Relaxed structures: Pn-3m SiC2N4(110) on P42/mnm SnO2(100)

1 cell of SiC2N4(110) on 4 of SnO2(100), with [001] along [001]; the film is strained by +1.2% and −3.5% in the plane and +2.5% along its normal. The learned potential PET-MAD placed the film on the substrate, for up to three pairs of terminations. DFT then relaxed up to 6 Å on each side of the interface, with the rest of the substrate held and the rest of the film rigid, and the same atoms of each slab alone.

The interface (16 C, 32 N, 64 O, 8 Si and 32 Sn atoms), relaxed in r2SCAN+rVV10:
152
Lattice="6.4097 0 0 0 9.5039 0 0 0 51.2" pbc="T T F"
O 3.204 1.725 6.755
O 6.409 1.725 6.755
O 3.204 6.477 6.755
O 6.409 6.477 6.755
Sn 1.601 2.321 7.789
Sn 4.806 2.321 7.789
Sn 1.601 7.073 7.789
Sn 4.806 7.073 7.789
O 0 3.425 8.649
O 3.205 3.425 8.649
O 0 8.177 8.649
O 3.205 8.177 8.649
O 1.601 0.973 9.306
O 4.806 0.973 9.306
O 1.601 5.725 9.306
O 4.806 5.725 9.306
Sn 3.203 0.005 10.191
Sn 6.408 0.005 10.191
Sn 3.203 4.757 10.191
Sn 6.408 4.757 10.191
O 1.601 3.822 11.099
O 4.806 3.822 11.099
O 1.601 8.574 11.099
O 4.806 8.574 11.099
O 0 1.451 11.65
O 3.205 1.451 11.65
O 0 6.203 11.65
O 3.205 6.203 11.65
Sn 1.602 2.376 12.563
Sn 4.807 2.376 12.563
Sn 1.602 7.128 12.563
Sn 4.807 7.128 12.563
O 0 3.3 13.487
O 3.205 3.3 13.487
O 0 8.052 13.487
O 3.205 8.052 13.487
O 1.602 0.923 14.016
O 4.807 0.923 14.016
O 1.602 5.676 14.016
O 4.807 5.676 14.016
Sn 0 0 14.939
Sn 3.205 0 14.939
Sn 0 4.752 14.939
Sn 3.205 4.752 14.939
O 1.602 3.828 15.863
O 4.807 3.828 15.863
O 1.602 8.58 15.863
O 4.807 8.58 15.863
O 0 1.452 16.392
O 3.205 1.452 16.392
O 0 6.204 16.392
O 3.205 6.204 16.392
Sn 1.602 2.376 17.315
Sn 4.807 2.376 17.315
Sn 1.602 7.128 17.315
Sn 4.807 7.128 17.315
O 0 3.3 18.239
O 3.205 3.3 18.239
O 0 8.052 18.239
O 3.205 8.052 18.239
O 1.602 0.923 18.767
O 4.807 0.923 18.767
O 1.602 5.676 18.767
O 4.807 5.676 18.767
Sn 0 0 19.691
Sn 3.205 0 19.691
Sn 0 4.752 19.691
Sn 3.205 4.752 19.691
O 1.599 3.848 20.593
O 4.809 3.83 20.58
O 1.598 8.582 20.654
O 4.8 8.593 20.66
O 6.409 1.442 21.146
O 3.189 1.45 21.134
O 3.199 6.227 21.143
O 6.39 6.237 21.126
Sn 1.605 2.446 22.05
Sn 4.796 2.378 22.019
Sn 1.579 7.095 22.089
Sn 4.793 7.098 22.1
O 3.245 3.325 22.917
O 6.37 3.271 22.945
O 3.179 8.042 23.088
O 6.369 8.069 23.086
O 1.562 1.008 23.483
O 1.583 5.639 23.47
O 4.712 0.925 23.574
O 4.845 5.716 23.575
Sn 6.357 0.103 24.387
Sn 0.048 4.64 24.499
Sn 3.253 4.676 24.519
Sn 3.034 9.494 24.452
O 1.663 3.674 25.221
O 4.858 3.901 25.44
O 1.417 9.082 25.595
N 2.939 6.483 25.843
O 4.53 9.437 25.879
C 1.799 6.328 26.145
N 0.57 6.061 26.317
Si 4.543 0.482 27.446
N 5.834 1.568 27.54
C 6.052 2.738 27.778
Si 0.057 5.519 27.876
N 3.084 1.201 27.951
N 6.359 3.855 28.096
N 4.971 6.266 28.169
C 4.9 7.471 28.28
N 4.811 8.663 28.475
N 1.131 6.127 29.03
C 2.582 1.27 29.06
C 2.154 6.08 29.663
N 2.09 1.389 30.151
N 3.169 6.097 30.297
Si 1.135 1.347 31.546
C 5.905 3.726 31.544
N 5.14 4.647 31.537
Si 4.266 6.092 31.547
C 5.894 8.474 31.549
N 0.259 9.411 31.546
N 0.25 2.785 31.553
N 5.133 7.539 31.552
N 2.09 1.342 32.915
N 3.32 6.092 32.922
C 2.703 1.348 33.951
C 2.699 6.096 33.95
N 3.315 1.349 34.985
N 2.081 6.1 34.983
N 5.14 9.399 36.348
Si 4.266 1.34 36.358
N 5.133 2.787 36.363
C 5.894 3.722 36.36
N 0.259 4.659 36.358
Si 1.135 6.099 36.358
N 0.25 7.537 36.364
C 5.905 8.478 36.355
N 3.32 1.34 37.733
N 2.09 6.094 37.726
C 2.365 1.51 38.433
C 2.874 6.548 38.487
N 1.389 1.676 39.126
N 3.692 7.068 39.261
Si 4.813 6.312 40.212
N 4.783 4.693 40.291
C 5.514 3.742 40.621
N 6.379 0.092 40.838
Si 0.928 1.549 40.757
N 6.144 2.792 40.897
C 6.115 8.457 40.923
N 5.905 7.223 41.041
N 2.161 1.591 41.787
C 2.74 1.517 42.911
N 3.315 1.426 43.943

The strained slab of Pn-3m SiC2N4(110) alone (16 C, 32 N and 8 Si atoms), relaxed in r2SCAN+rVV10:
56
Lattice="6.4097 0 0 0 9.5039 0 0 0 30.72" pbc="T T F"
N 1.861 6.901 6.619
N 3.159 9.002 6.627
N 5.116 2.121 6.7
C 5.753 3.175 6.735
N 6.398 4.227 6.711
C 2.511 7.95 6.653
Si 0.718 5.713 7.339
Si 4.302 0.676 7.355
N 5.808 6.724 7.747
C 5.691 7.933 7.775
N 5.57 9.139 7.84
N 3.478 1.338 8.659
N 1.538 5.156 8.717
C 2.615 1.356 9.501
C 2.266 5.673 9.539
N 1.773 1.447 10.349
N 2.974 6.187 10.363
Si 0.825 1.426 11.732
N 6.35 2.864 11.739
C 5.595 3.806 11.73
N 4.83 4.726 11.723
Si 3.956 6.171 11.733
N 4.823 7.618 11.738
C 5.583 8.553 11.735
N 6.358 9.49 11.733
N 1.779 1.421 13.101
N 3.01 6.171 13.108
C 2.392 1.428 14.137
C 2.389 6.176 14.137
N 3.005 1.428 15.172
N 1.771 6.179 15.169
Si 3.956 1.419 16.544
N 4.823 2.866 16.55
C 5.583 3.801 16.546
N 6.358 4.738 16.544
Si 0.825 6.178 16.544
C 5.595 8.558 16.541
N 4.83 9.478 16.535
N 6.35 7.616 16.551
N 3.01 1.419 17.92
N 1.779 6.173 17.912
C 2.055 1.589 18.619
C 2.564 6.627 18.673
N 1.079 1.756 19.312
N 3.381 7.147 19.447
Si 4.503 6.392 20.398
N 4.473 4.772 20.477
C 5.204 3.821 20.807
Si 0.618 1.628 20.943
N 6.069 0.171 21.024
N 5.834 2.872 21.083
C 5.805 8.537 21.109
N 5.594 7.302 21.227
N 1.851 1.67 21.973
C 2.43 1.596 23.097
N 3.004 1.506 24.129
